Relaxed structures from a DFT study of O at the (11-23)[1-100] symmetric tilt grain boundary in hcp Ru

They can include metastable forms and reference structures, such as a clean host or a free molecule. Learned potentials proposed many of the starting structures, and made any amorphous part.

A periodic cell (ORu156), relaxed in r2SCAN with the first 21 atoms held:
157
Lattice="7.0255 -5.8839 0 7.0255 5.8839 0 0 0 26.038" pbc="T T T"
Ru 4.684 -3.165 0
Ru 9.367 -3.165 0
Ru 7.025 2.719 0
Ru 1.209 0.243 0.578
Ru 5.892 0.243 0.578
Ru 10.576 0.243 0.578
Ru 6.915 -2.147 1.208
Ru 4.573 3.737 1.208
Ru 9.257 3.737 1.208
Ru 6.079 -4.632 1.687
Ru 3.737 1.252 1.687
Ru 8.42 1.252 1.687
Ru 7.972 -4.632 24.351
Ru 5.631 1.252 24.351
Ru 10.314 1.252 24.351
Ru 7.135 -2.147 24.83
Ru 4.794 3.737 24.83
Ru 9.478 3.737 24.83
Ru 3.475 0.243 25.46
Ru 8.159 0.243 25.46
Ru 12.842 0.243 25.46
Ru 4.513 -1.295 2.024
Ru 9.198 -1.297 2.026
Ru 6.856 4.586 2.023
Ru 8.397 -3.766 2.551
Ru 6.055 2.115 2.553
Ru 10.738 2.117 2.551
Ru 2.161 -0.341 3.072
Ru 6.847 -0.343 3.073
Ru 11.529 -0.343 3.073
Ru 6.054 -2.797 3.584
Ru 3.713 3.085 3.585
Ru 8.396 3.085 3.583
Ru 6.854 -5.292 4.064
Ru 4.512 0.59 4.067
Ru 9.194 0.591 4.065
Ru 3.715 -1.893 4.528
Ru 8.404 -1.893 4.531
Ru 6.057 3.991 4.524
Ru 2.155 1.518 5.019
Ru 6.835 1.523 5.019
Ru 11.521 1.525 5.016
Ru 1.376 -0.95 5.513
Ru 6.061 -0.953 5.515
Ru 10.74 -0.951 5.512
Ru 6.846 -3.43 5.993
Ru 4.505 2.452 6.005
Ru 9.185 2.453 5.998
Ru 3.71 -0.023 6.494
Ru 8.39 -0.031 6.49
Ru 13.078 -0.031 6.484
Ru 4.49 -2.499 6.972
Ru 9.181 -2.515 6.991
Ru 6.843 3.36 6.969
Ru 1.371 0.895 7.462
Ru 6.054 0.887 7.47
Ru 10.735 0.897 7.463
Ru 2.141 -1.582 7.96
Ru 6.832 -1.586 7.971
Ru 11.514 -1.576 7.954
Ru 6.038 -4.041 8.415
Ru 3.716 1.834 8.449
Ru 8.394 1.824 8.446
Ru 4.508 -0.653 8.947
Ru 9.177 -0.657 8.913
Ru 6.835 5.237 8.919
Ru 8.39 -3.14 9.429
Ru 6.053 2.749 9.401
Ru 10.717 2.761 9.398
Ru 2.173 0.28 9.874
Ru 6.843 0.276 9.9
Ru 11.523 0.297 9.897
Ru 10.719 -2.163 10.423
Ru 8.386 3.694 10.424
Ru 6.032 -2.176 10.468
Ru 6.718 -4.733 10.763
Ru 4.511 1.242 10.934
Ru 9.193 1.223 10.975
Ru 8.376 -1.266 11.305
Ru 6.018 4.567 11.343
Ru 3.673 -1.265 11.351
Ru 6.905 2.095 11.808
Ru 11.516 2.116 11.827
Ru 9.413 -3.773 11.87
Ru 1.243 -0.406 12.298
Ru 5.909 -0.284 12.398
Ru 10.613 -0.347 12.36
O 7.584 -4.329 12.461
Ru 4.652 3.074 13.004
Ru 9.284 3.121 12.956
Ru 7.184 -2.554 13.268
Ru 8.222 -0.105 13.527
Ru 12.773 -0.336 13.728
Ru 3.441 -0.225 13.662
Ru 4.849 -3.703 14.19
Ru 9.528 -3.643 14.343
Ru 7.13 2.194 14.252
Ru 5.617 -1.192 14.719
Ru 10.363 -1.17 14.71
Ru 8.013 4.681 14.706
Ru 7.196 -4.557 15.123
Ru 4.866 1.319 15.115
Ru 9.55 1.355 15.115
Ru 3.331 -2.09 15.574
Ru 5.655 3.784 15.615
Ru 8.01 -2.075 15.666
Ru 2.531 0.364 16.124
Ru 7.216 0.38 16.104
Ru 11.888 0.374 16.133
Ru 5.653 -3.043 16.64
Ru 7.999 2.834 16.637
Ru 10.358 -3.044 16.659
Ru 4.859 -0.573 17.126
Ru 9.555 -0.556 17.121
Ru 7.207 5.312 17.119
Ru 7.991 -3.973 17.577
Ru 5.656 1.895 17.594
Ru 10.339 1.917 17.595
Ru 2.532 -1.506 18.07
Ru 7.206 -1.51 18.092
Ru 11.906 -1.502 18.086
Ru 3.303 0.958 18.571
Ru 7.99 0.955 18.566
Ru 12.675 0.959 18.571
Ru 4.866 -2.451 19.059
Ru 9.547 -2.449 19.059
Ru 7.208 3.431 19.06
Ru 0.972 0.023 19.547
Ru 10.338 0.031 19.549
Ru 5.652 0.034 19.555
Ru 7.206 -3.379 20.036
Ru 4.859 2.505 20.038
Ru 9.545 2.503 20.037
Ru 3.301 -0.906 20.525
Ru 7.986 -0.904 20.528
Ru 12.672 -0.906 20.524
Ru 2.529 1.565 21.02
Ru 7.212 1.564 21.02
Ru 11.898 1.564 21.022
Ru 5.648 -1.852 21.515
Ru 10.33 -1.853 21.514
Ru 7.99 4.027 21.511
Ru 7.196 -5.258 21.97
Ru 4.853 0.623 21.971
Ru 9.539 0.624 21.968
Ru 3.312 -2.772 22.453
Ru 7.995 -2.772 22.452
Ru 5.654 3.113 22.455
Ru 2.523 -0.321 22.968
Ru 7.207 -0.32 22.97
Ru 11.89 -0.32 22.966
Ru 5.652 -3.749 23.487
Ru 3.31 2.135 23.488
Ru 7.994 2.136 23.486
Ru 4.855 -1.286 24.017
Ru 9.538 -1.286 24.019
Ru 7.197 4.598 24.018

A periodic cell (ORu156), relaxed in r2SCAN with the first 21 atoms held:
157
Lattice="7.0255 -5.8839 0 7.0255 5.8839 0 0 0 26.038" pbc="T T T"
Ru 4.684 -3.165 0
Ru 9.367 -3.165 0
Ru 7.025 2.719 0
Ru 1.209 0.243 0.578
Ru 5.892 0.243 0.578
Ru 10.576 0.243 0.578
Ru 6.915 -2.147 1.208
Ru 4.573 3.737 1.208
Ru 9.257 3.737 1.208
Ru 6.079 -4.632 1.687
Ru 3.737 1.252 1.687
Ru 8.42 1.252 1.687
Ru 7.972 -4.632 24.351
Ru 5.631 1.252 24.351
Ru 10.314 1.252 24.351
Ru 7.135 -2.147 24.83
Ru 4.794 3.737 24.83
Ru 9.478 3.737 24.83
Ru 3.475 0.243 25.46
Ru 8.159 0.243 25.46
Ru 12.842 0.243 25.46
Ru 4.513 -1.291 2.026
Ru 9.196 -1.29 2.026
Ru 6.854 4.593 2.026
Ru 8.397 -3.757 2.554
Ru 6.055 2.127 2.553
Ru 10.739 2.127 2.553
Ru 2.16 -0.331 3.075
Ru 6.843 -0.331 3.072
Ru 11.527 -0.331 3.074
Ru 6.054 -2.785 3.587
Ru 3.71 3.099 3.588
Ru 8.393 3.1 3.586
Ru 6.851 -5.275 4.069
Ru 4.508 0.61 4.071
Ru 9.193 0.608 4.069
Ru 3.715 -1.872 4.53
Ru 8.397 -1.873 4.53
Ru 6.056 4.009 4.532
Ru 2.148 1.545 5.023
Ru 6.833 1.544 5.021
Ru 11.517 1.545 5.022
Ru 1.372 -0.925 5.517
Ru 6.057 -0.926 5.515
Ru 10.741 -0.926 5.519
Ru 6.837 -3.404 6.007
Ru 4.496 2.481 6.008
Ru 9.183 2.482 6.005
Ru 3.704 0.003 6.494
Ru 8.388 0.006 6.49
Ru 13.071 -0.002 6.493
Ru 4.495 -2.476 6.984
Ru 9.175 -2.477 6.986
Ru 6.834 3.405 6.981
Ru 1.366 0.928 7.475
Ru 6.049 0.924 7.471
Ru 10.735 0.931 7.471
Ru 2.139 -1.538 7.962
Ru 6.827 -1.546 7.96
Ru 11.504 -1.539 7.973
Ru 6.047 -4.013 8.465
Ru 3.698 1.88 8.456
Ru 8.382 1.866 8.453
Ru 4.486 -0.596 8.923
Ru 9.179 -0.609 8.918
Ru 6.834 5.271 8.915
Ru 8.379 -3.088 9.411
Ru 6.032 2.791 9.399
Ru 10.714 2.793 9.399
Ru 2.14 0.339 9.917
Ru 6.812 0.342 9.92
Ru 11.498 0.323 9.909
Ru 6.023 -2.12 10.397
Ru 8.38 3.74 10.415
Ru 10.691 -2.139 10.469
Ru 6.824 -4.607 10.961
Ru 4.47 1.301 10.951
Ru 9.18 1.29 10.956
Ru 3.69 -1.232 11.321
Ru 8.39 -1.222 11.302
Ru 6.028 4.632 11.297
Ru 4.551 -3.724 11.767
Ru 6.903 2.155 11.777
Ru 9.142 -3.745 11.868
Ru 1.239 -0.33 12.341
Ru 10.562 -0.264 12.388
Ru 5.855 -0.177 12.455
Ru 6.875 -2.622 12.821
Ru 4.757 3.116 13.036
Ru 9.373 3.113 13.019
Ru 3.484 -0.263 13.621
Ru 8.161 -0.252 13.604
Ru 12.815 -0.315 13.591
Ru 4.79 -3.741 14.171
Ru 7.153 2.135 14.219
Ru 7.466 -4.548 14.345
Ru 2.703 2.224 14.25
Ru 5.681 -1.267 14.702
Ru 10.39 -1.212 14.689
Ru 8.013 4.612 14.667
Ru 4.914 1.255 15.084
Ru 9.561 1.277 15.085
Ru 3.338 -2.138 15.58
Ru 8.039 -2.13 15.564
Ru 5.682 3.749 15.58
O 6.722 -4.815 16.124
Ru 2.559 0.326 16.074
Ru 7.232 0.311 16.112
Ru 11.817 0.339 16.119
Ru 5.652 -3.079 16.631
Ru 8.004 2.779 16.619
Ru 3.345 2.791 16.651
Ru 4.859 -0.616 17.107
Ru 9.558 -0.613 17.107
Ru 7.26 5.223 17.148
Ru 8.013 -4.015 17.602
Ru 5.666 1.855 17.574
Ru 10.318 1.874 17.592
Ru 11.901 -1.565 18.083
Ru 2.526 -1.544 18.057
Ru 7.219 -1.545 18.056
Ru 3.305 0.931 18.557
Ru 7.996 0.922 18.563
Ru 12.661 0.915 18.613
Ru 4.87 -2.483 19.048
Ru 7.212 3.397 19.044
Ru 9.553 -2.481 19.054
Ru 5.657 -0.007 19.54
Ru 10.339 -0.004 19.545
Ru 0.984 -0.01 19.572
Ru 7.212 -3.41 20.037
Ru 4.867 2.476 20.032
Ru 9.546 2.476 20.034
Ru 3.312 -0.933 20.519
Ru 7.987 -0.934 20.517
Ru 12.675 -0.934 20.523
Ru 2.533 1.54 21.017
Ru 7.213 1.532 21.017
Ru 11.894 1.538 21.023
Ru 5.651 -1.883 21.502
Ru 10.334 -1.878 21.508
Ru 7.99 4.006 21.509
Ru 7.198 -5.278 21.975
Ru 4.858 0.602 21.966
Ru 9.538 0.603 21.967
Ru 7.999 -2.787 22.453
Ru 5.656 3.092 22.454
Ru 10.337 3.096 22.451
Ru 2.524 -0.333 22.964
Ru 7.207 -0.334 22.963
Ru 11.89 -0.335 22.965
Ru 5.652 -3.759 23.486
Ru 3.313 2.123 23.484
Ru 7.996 2.123 23.487
Ru 4.854 -1.292 24.012
Ru 9.538 -1.293 24.015
Ru 7.196 4.59 24.016

A periodic cell (ORu156), relaxed in r2SCAN with the first 21 atoms held:
157
Lattice="7.0255 -5.8839 0 7.0255 5.8839 0 0 0 26.038" pbc="T T T"
Ru 4.684 -3.165 0
Ru 9.367 -3.165 0
Ru 7.025 2.719 0
Ru 1.209 0.243 0.578
Ru 5.892 0.243 0.578
Ru 10.576 0.243 0.578
Ru 6.915 -2.147 1.208
Ru 4.573 3.737 1.208
Ru 9.257 3.737 1.208
Ru 6.079 -4.632 1.687
Ru 3.737 1.252 1.687
Ru 8.42 1.252 1.687
Ru 7.972 -4.632 24.351
Ru 5.631 1.252 24.351
Ru 10.314 1.252 24.351
Ru 7.135 -2.147 24.83
Ru 4.794 3.737 24.83
Ru 9.478 3.737 24.83
Ru 3.475 0.243 25.46
Ru 8.159 0.243 25.46
Ru 12.842 0.243 25.46
Ru 4.513 -1.286 2.022
Ru 9.195 -1.284 2.023
Ru 6.854 4.599 2.023
Ru 8.399 -3.749 2.551
Ru 6.058 2.135 2.552
Ru 10.741 2.135 2.55
Ru 2.16 -0.32 3.072
Ru 6.844 -0.32 3.069
Ru 11.528 -0.321 3.071
Ru 6.056 -2.772 3.586
Ru 10.739 -2.772 3.585
Ru 8.395 3.112 3.583
Ru 6.853 -5.258 4.068
Ru 4.51 0.625 4.071
Ru 9.196 0.623 4.068
Ru 3.719 -1.853 4.525
Ru 8.402 -1.854 4.524
Ru 6.06 4.027 4.528
Ru 2.151 1.565 5.016
Ru 6.836 1.564 5.019
Ru 11.52 1.565 5.018
Ru 1.376 -0.905 5.514
Ru 6.062 -0.902 5.511
Ru 10.747 -0.904 5.514
Ru 6.841 -3.378 6.002
Ru 4.501 2.506 6.003
Ru 9.189 2.507 6
Ru 3.709 0.032 6.489
Ru 8.394 0.035 6.483
Ru 13.076 0.023 6.492
Ru 4.499 -2.447 6.979
Ru 9.181 -2.449 6.979
Ru 6.839 3.432 6.979
Ru 1.37 0.96 7.468
Ru 6.056 0.957 7.473
Ru 10.742 0.96 7.467
Ru 6.838 -1.509 7.947
Ru 2.138 -1.499 7.953
Ru 11.512 -1.504 7.969
Ru 3.706 1.918 8.446
Ru 8.388 1.896 8.445
Ru 6.055 -3.972 8.461
Ru 4.49 -0.555 8.918
Ru 9.186 -0.572 8.913
Ru 6.838 5.314 8.92
Ru 3.686 -3.043 9.38
Ru 8.39 -3.041 9.399
Ru 6.045 2.835 9.401
Ru 2.156 0.376 9.906
Ru 6.827 0.381 9.936
Ru 11.513 0.365 9.916
Ru 6.035 -2.076 10.373
Ru 8.389 3.785 10.424
Ru 10.712 -2.088 10.467
Ru 6.848 -4.557 10.914
Ru 9.177 1.323 10.921
Ru 4.492 1.358 10.923
Ru 3.678 -1.167 11.33
Ru 8.425 -1.19 11.321
Ru 6.029 4.684 11.335
Ru 4.516 -3.64 11.695
Ru 6.914 2.198 11.787
Ru 9.193 -3.699 11.851
Ru 1.272 -0.335 12.313
Ru 10.601 -0.215 12.381
Ru 5.822 -0.103 12.511
Ru 6.854 -2.556 12.766
Ru 9.393 3.072 13.035
Ru 4.757 3.118 13.081
O 6.462 -4.331 13.58
Ru 8.131 -0.297 13.648
Ru 3.432 -0.354 13.683
Ru 12.799 -0.408 13.745
Ru 4.633 -3.774 14.17
Ru 2.529 2.107 14.213
Ru 7.139 2.088 14.23
Ru 5.67 -1.269 14.734
Ru 10.371 -1.27 14.69
Ru 8.024 4.562 14.696
Ru 4.851 1.219 15.066
Ru 9.533 1.236 15.101
Ru 7.325 -4.738 15.277
Ru 3.323 -2.166 15.618
Ru 8.014 -2.179 15.573
Ru 5.659 3.691 15.614
Ru 2.521 0.294 16.144
Ru 7.203 0.274 16.142
Ru 11.872 0.277 16.166
Ru 5.655 -3.143 16.611
Ru 7.992 2.746 16.637
Ru 3.326 2.757 16.641
Ru 4.867 -0.659 17.127
Ru 9.537 -0.656 17.093
Ru 7.21 5.234 17.121
Ru 8.008 -4.045 17.625
Ru 5.651 1.821 17.593
Ru 10.329 1.831 17.589
Ru 2.532 -1.58 18.086
Ru 7.213 -1.588 18.069
Ru 11.904 -1.586 18.079
Ru 3.31 0.895 18.576
Ru 7.992 0.884 18.569
Ru 12.674 0.893 18.577
Ru 4.866 -2.519 19.047
Ru 9.558 -2.503 19.066
Ru 7.205 3.357 19.07
Ru 5.657 -0.034 19.549
Ru 10.338 -0.026 19.545
Ru 0.971 -0.034 19.555
Ru 7.2 -3.434 20.046
Ru 4.862 2.45 20.041
Ru 9.543 2.448 20.034
Ru 3.308 -0.954 20.528
Ru 7.988 -0.956 20.524
Ru 12.673 -0.953 20.526
Ru 2.529 1.523 21.022
Ru 7.214 1.521 21.019
Ru 11.893 1.516 21.02
Ru 5.646 -1.894 21.508
Ru 10.334 -1.893 21.512
Ru 7.993 3.99 21.516
Ru 7.196 -5.294 21.974
Ru 4.855 0.589 21.974
Ru 9.538 0.588 21.972
Ru 7.995 -2.798 22.455
Ru 5.655 3.084 22.455
Ru 10.337 3.085 22.453
Ru 2.522 -0.344 22.965
Ru 7.204 -0.344 22.965
Ru 11.889 -0.343 22.966
Ru 5.654 -3.767 23.488
Ru 3.313 2.116 23.487
Ru 7.996 2.114 23.486
Ru 4.853 -1.298 24.014
Ru 9.537 -1.297 24.015
Ru 7.195 4.585 24.018

A slab (ORu156, net moment 1.7 μB), relaxed in r2SCAN with the first 21 atoms held:
157
Lattice="7.0255 -5.8839 0 7.0255 5.8839 0 0 0 37.92" pbc="T T F"
Ru 7.97 -4.627 17.519
Ru 5.629 1.257 17.519
Ru 10.313 1.257 17.519
Ru 7.13 -2.144 17.993
Ru 4.789 3.74 17.993
Ru 9.473 3.74 17.993
Ru 3.472 0.247 18.628
Ru 8.156 0.247 18.628
Ru 12.84 0.247 18.628
Ru 4.683 -3.158 19.201
Ru 9.366 -3.158 19.201
Ru 7.024 2.726 19.201
Ru 1.205 0.25 19.782
Ru 5.889 0.25 19.782
Ru 10.573 0.25 19.782
Ru 6.915 -2.14 20.409
Ru 4.573 3.744 20.409
Ru 9.257 3.744 20.409
Ru 6.074 -4.626 20.891
Ru 3.732 1.258 20.891
Ru 8.415 1.258 20.891
Ru 7.197 -2.757 6.491
Ru 4.855 3.127 6.491
Ru 9.539 3.127 6.491
Ru 3.278 -0.302 6.942
Ru 7.962 -0.302 6.942
Ru 12.645 -0.302 6.942
Ru 4.871 -3.678 7.36
Ru 9.555 -3.678 7.36
Ru 7.213 2.206 7.36
Ru 5.604 -1.213 7.78
Ru 10.288 -1.213 7.78
Ru 7.946 4.671 7.78
Ru 7.22 -4.616 8.256
Ru 4.878 1.268 8.256
Ru 9.562 1.268 8.256
Ru 3.307 -2.156 8.79
Ru 7.991 -2.156 8.79
Ru 5.649 3.727 8.79
Ru 2.5 0.327 9.254
Ru 7.184 0.327 9.254
Ru 11.867 0.327 9.254
Ru 5.635 -3.075 9.742
Ru 10.319 -3.075 9.742
Ru 7.977 2.809 9.742
Ru 4.867 -0.603 10.242
Ru 9.55 -0.603 10.242
Ru 7.209 5.281 10.242
Ru 7.973 -4.014 10.745
Ru 5.631 1.87 10.745
Ru 10.315 1.87 10.745
Ru 2.511 -1.544 11.229
Ru 7.195 -1.544 11.229
Ru 11.878 -1.544 11.229
Ru 3.299 0.928 11.701
Ru 7.982 0.928 11.701
Ru 12.666 0.928 11.701
Ru 4.856 -2.476 12.198
Ru 9.539 -2.476 12.199
Ru 7.197 3.408 12.198
Ru 0.956 0.013 12.697
Ru 5.64 0.012 12.697
Ru 10.324 0.012 12.697
Ru 7.192 -3.4 13.188
Ru 4.851 2.484 13.188
Ru 9.534 2.484 13.188
Ru 3.294 -0.926 13.671
Ru 7.978 -0.926 13.671
Ru 12.661 -0.926 13.671
Ru 2.52 1.546 14.162
Ru 7.204 1.545 14.162
Ru 11.887 1.545 14.162
Ru 5.639 -1.873 14.659
Ru 10.322 -1.873 14.659
Ru 7.981 4.011 14.659
Ru 7.189 -5.273 15.127
Ru 4.847 0.611 15.127
Ru 9.531 0.611 15.127
Ru 7.988 -2.779 15.607
Ru 5.646 3.105 15.607
Ru 10.33 3.105 15.607
Ru 2.513 -0.327 16.122
Ru 7.197 -0.327 16.122
Ru 11.88 -0.327 16.122
Ru 5.647 -3.753 16.641
Ru 3.306 2.131 16.642
Ru 7.989 2.131 16.642
Ru 4.848 -1.286 17.171
Ru 9.532 -1.285 17.17
Ru 7.19 4.598 17.171
Ru 4.513 -1.284 21.234
Ru 9.198 -1.284 21.235
Ru 6.855 4.601 21.234
Ru 8.397 -3.75 21.763
Ru 6.054 2.133 21.765
Ru 10.737 2.132 21.764
Ru 2.165 -0.326 22.286
Ru 6.849 -0.326 22.285
Ru 11.532 -0.325 22.285
Ru 6.06 -2.779 22.797
Ru 3.719 3.105 22.798
Ru 8.402 3.107 22.797
Ru 6.856 -5.274 23.283
Ru 4.515 0.61 23.285
Ru 9.197 0.609 23.286
Ru 3.723 -1.871 23.749
Ru 8.407 -1.87 23.746
Ru 6.066 4.014 23.749
Ru 2.16 1.55 24.238
Ru 6.844 1.551 24.238
Ru 11.527 1.551 24.236
Ru 1.385 -0.916 24.731
Ru 6.068 -0.918 24.73
Ru 10.75 -0.919 24.732
Ru 6.851 -3.393 25.215
Ru 4.508 2.491 25.22
Ru 9.196 2.488 25.219
Ru 3.721 0.006 25.718
Ru 8.408 0.011 25.721
Ru 13.092 0.006 25.717
Ru 4.505 -2.479 26.212
Ru 9.191 -2.479 26.218
Ru 6.852 3.403 26.214
Ru 1.381 0.931 26.688
Ru 6.062 0.927 26.69
Ru 10.75 0.926 26.692
Ru 2.156 -1.536 27.185
Ru 6.843 -1.529 27.172
Ru 11.527 -1.532 27.172
Ru 6.076 -4.003 27.665
Ru 3.73 1.881 27.671
Ru 8.421 1.87 27.669
Ru 4.5 -0.593 28.174
Ru 9.193 -0.609 28.177
Ru 6.853 5.291 28.172
Ru 3.705 -3.077 28.665
Ru 8.406 -3.073 28.658
Ru 6.057 2.819 28.661
Ru 2.163 0.318 29.119
Ru 6.852 0.325 29.124
Ru 11.557 0.324 29.13
Ru 10.773 -2.154 29.68
Ru 6.078 -2.137 29.656
Ru 8.438 3.721 29.679
Ru 6.785 -4.591 30.093
Ru 9.159 1.241 30.145
Ru 4.494 1.27 30.116
Ru 3.731 -1.2 30.541
Ru 8.425 -1.225 30.546
Ru 6.119 4.699 30.561
Ru 4.471 -3.704 30.972
Ru 6.834 2.17 30.972
Ru 9.261 -3.697 31.093
Ru 6.072 -0.287 31.429
Ru 10.742 -0.288 31.435
Ru 1.371 -0.2 31.458
O 1.839 1.2 32.657

A slab (ORu156, net moment 1 μB), relaxed in r2SCAN with the first 21 atoms held:
157
Lattice="7.0255 -5.8839 0 7.0255 5.8839 0 0 0 37.92" pbc="T T F"
Ru 7.97 -4.627 17.519
Ru 5.629 1.257 17.519
Ru 10.313 1.257 17.519
Ru 7.13 -2.144 17.993
Ru 4.789 3.74 17.993
Ru 9.473 3.74 17.993
Ru 3.472 0.247 18.628
Ru 8.156 0.247 18.628
Ru 12.84 0.247 18.628
Ru 4.683 -3.158 19.201
Ru 9.366 -3.158 19.201
Ru 7.024 2.726 19.201
Ru 1.205 0.25 19.782
Ru 5.889 0.25 19.782
Ru 10.573 0.25 19.782
Ru 6.915 -2.14 20.409
Ru 4.573 3.744 20.409
Ru 9.257 3.744 20.409
Ru 6.074 -4.626 20.891
Ru 3.732 1.258 20.891
Ru 8.415 1.258 20.891
Ru 7.197 -2.756 6.49
Ru 4.855 3.127 6.49
Ru 9.539 3.127 6.49
Ru 3.278 -0.302 6.942
Ru 7.962 -0.302 6.942
Ru 12.645 -0.302 6.942
Ru 4.871 -3.677 7.36
Ru 9.555 -3.677 7.36
Ru 7.213 2.206 7.36
Ru 5.604 -1.213 7.78
Ru 10.288 -1.213 7.78
Ru 7.946 4.671 7.78
Ru 7.22 -4.615 8.256
Ru 4.878 1.268 8.256
Ru 9.561 1.268 8.256
Ru 3.307 -2.156 8.79
Ru 7.99 -2.156 8.79
Ru 5.649 3.728 8.79
Ru 2.5 0.327 9.254
Ru 7.184 0.327 9.254
Ru 11.867 0.327 9.254
Ru 5.635 -3.074 9.742
Ru 10.319 -3.074 9.742
Ru 7.977 2.809 9.742
Ru 4.867 -0.603 10.241
Ru 9.55 -0.603 10.242
Ru 7.208 5.281 10.242
Ru 7.973 -4.013 10.745
Ru 5.631 1.87 10.745
Ru 10.315 1.87 10.745
Ru 2.511 -1.544 11.229
Ru 7.194 -1.544 11.229
Ru 11.878 -1.544 11.229
Ru 3.299 0.928 11.701
Ru 7.982 0.928 11.701
Ru 12.666 0.929 11.701
Ru 4.856 -2.475 12.198
Ru 9.539 -2.475 12.198
Ru 7.197 3.408 12.198
Ru 0.956 0.013 12.697
Ru 5.64 0.013 12.697
Ru 10.323 0.013 12.697
Ru 7.192 -3.4 13.188
Ru 4.85 2.484 13.188
Ru 9.534 2.484 13.188
Ru 3.294 -0.925 13.671
Ru 7.978 -0.925 13.671
Ru 12.661 -0.925 13.671
Ru 2.52 1.545 14.162
Ru 7.204 1.546 14.162
Ru 11.887 1.546 14.162
Ru 5.639 -1.873 14.659
Ru 10.322 -1.873 14.659
Ru 7.981 4.011 14.658
Ru 7.189 -5.273 15.127
Ru 4.847 0.611 15.127
Ru 9.531 0.611 15.127
Ru 7.988 -2.779 15.607
Ru 5.646 3.105 15.607
Ru 10.33 3.105 15.607
Ru 2.513 -0.327 16.122
Ru 7.197 -0.327 16.122
Ru 11.88 -0.327 16.122
Ru 5.647 -3.752 16.641
Ru 3.305 2.131 16.641
Ru 7.989 2.132 16.642
Ru 4.848 -1.286 17.171
Ru 9.532 -1.286 17.171
Ru 7.19 4.598 17.17
Ru 4.513 -1.283 21.235
Ru 9.198 -1.284 21.234
Ru 6.856 4.599 21.236
Ru 8.396 -3.751 21.764
Ru 6.054 2.132 21.764
Ru 10.739 2.133 21.766
Ru 2.165 -0.326 22.286
Ru 6.849 -0.325 22.285
Ru 11.533 -0.325 22.285
Ru 6.061 -2.778 22.797
Ru 3.719 3.106 22.799
Ru 8.402 3.105 22.798
Ru 6.857 -5.275 23.284
Ru 4.514 0.611 23.283
Ru 9.198 0.611 23.285
Ru 3.724 -1.868 23.748
Ru 8.408 -1.867 23.747
Ru 6.066 4.017 23.748
Ru 2.161 1.551 24.239
Ru 6.844 1.551 24.239
Ru 11.527 1.552 24.238
Ru 1.386 -0.917 24.734
Ru 6.069 -0.916 24.73
Ru 10.752 -0.918 24.73
Ru 6.853 -3.392 25.217
Ru 4.511 2.492 25.221
Ru 9.192 2.492 25.219
Ru 3.724 0.008 25.718
Ru 8.408 0.007 25.716
Ru 13.091 0.003 25.712
Ru 4.508 -2.476 26.216
Ru 9.194 -2.477 26.216
Ru 6.85 3.404 26.214
Ru 1.385 0.931 26.691
Ru 6.067 0.936 26.69
Ru 10.746 0.934 26.689
Ru 2.163 -1.536 27.175
Ru 6.844 -1.537 27.172
Ru 11.526 -1.533 27.175
Ru 6.076 -4.012 27.666
Ru 3.733 1.88 27.684
Ru 8.416 1.877 27.68
Ru 4.491 -0.587 28.158
Ru 9.193 -0.592 28.18
Ru 6.851 5.29 28.169
Ru 3.721 -3.082 28.667
Ru 8.394 -3.063 28.658
Ru 6.06 2.809 28.676
Ru 2.158 0.316 29.134
Ru 6.868 0.334 29.132
Ru 11.556 0.318 29.102
Ru 6.11 -2.132 29.59
Ru 10.763 -2.136 29.673
Ru 8.423 3.734 29.656
Ru 6.813 -4.611 30.133
Ru 4.478 1.283 30.135
Ru 9.174 1.28 30.138
Ru 3.69 -1.192 30.578
Ru 8.433 -1.178 30.564
Ru 6.063 4.698 30.559
Ru 9.16 -3.701 30.973
Ru 6.835 2.159 30.99
Ru 4.527 -3.655 31.073
Ru 5.994 -0.377 31.427
Ru 1.346 -0.274 31.431
Ru 10.804 -0.212 31.411
O 4.811 -1.972 32.088
